Relaxed point defects in Bi2Ca7S10 (P1)

Each is one defect in a periodic cell, named by the atoms that it adds and removes. Nearby atoms may have rearranged, and its site needn't be the most stable one. Unless it was free, the lattice is the bulk crystal's, which may come from another functional.

One S vacancy (Bi8Ca28S39), relaxed in r2SCAN:
75
Lattice="-4.6843 -3.9383 -9.6864 -7.0595 -17.7278 -9.6691 -4.6581 7.8377 19.3743" pbc="T T T"
S -10.683 -20.667 -16.967
S -11.739 -18.11 -14.037
S -9.402 -15.032 -13.044
S -8.272 -18.735 -12.181
S -7.081 -11.837 -12.186
Ca -10.614 -17.172 -11.508
Ca -8.208 -13.968 -10.617
Bi -5.847 -10.853 -9.512
Bi -4.644 -3.976 -9.515
S -9.328 -16.082 -9.225
S -8.128 -9.195 -9.241
Ca -11.593 -14.513 -8.813
S -5.716 -6.132 -8.253
S -6.928 -13.017 -8.246
S -4.816 -9.831 -7.284
Ca -8.272 -15.154 -6.788
Ca -7.087 -8.247 -6.803
S -10.612 -13.707 -6.234
Ca -5.904 -12.018 -5.813
Ca -4.709 -5.128 -5.823
S -8.208 -10.393 -5.239
Bi -11.628 -15.804 -4.916
Bi -10.423 -8.895 -4.847
S -14.089 -14.198 -4.382
S -5.878 -7.266 -4.363
Ca -9.384 -12.599 -3.861
Ca -8.199 -5.682 -3.891
S -11.723 -11.112 -3.359
S -3.526 -4.183 -3.375
Ca -7.006 -9.463 -2.902
Ca -5.829 -2.547 -2.872
S -10.688 -14.885 -2.647
S -9.419 -7.921 -2.501
Ca -4.705 -6.308 -1.869
Ca -12.888 -13.245 -1.834
S -8.2 -11.609 -1.436
S -7.035 -4.757 -1.432
Ca -10.54 -10.05 -0.913
Ca -2.362 -3.117 -0.922
S -5.896 -8.467 -0.564
S -4.709 -1.616 -0.529
Bi -8.17 -6.913 0.172
Bi -7.038 0.019 0.333
S -10.449 -5.274 0.431
S -11.688 -12.13 0.483
Ca -14.005 -10.67 0.961
Ca -5.783 -3.743 0.958
S -9.218 -9.168 1.456
S -8.083 -2.253 1.489
S -7.142 -5.927 2.397
Ca -10.665 -11.194 2.881
Ca -9.418 -4.347 2.889
S -12.958 -9.779 3.486
S -4.749 -2.861 3.482
Ca -8.219 -8.12 3.87
Ca -7.085 -1.289 3.882
S -2.313 0.433 4.446
S -10.53 -6.48 4.454
Bi -13.953 -11.856 4.849
Bi -12.76 -4.973 4.832
S -8.218 -3.365 5.338
Ca -11.714 -8.666 5.806
Ca -10.527 -1.763 5.79
S -5.868 -0.284 6.299
Ca -9.334 -5.553 6.798
Ca -8.138 1.351 6.777
Ca -7.049 -2.405 7.826
S -10.537 -7.729 8.242
S -9.353 -0.821 8.233
Ca -4.656 0.825 8.781
S -8.246 -4.576 9.146
S -7.061 2.321 9.142
Ca -8.113 0.145 10.642
S -7.076 1.04 13.166
S -4.621 4.369 14.103
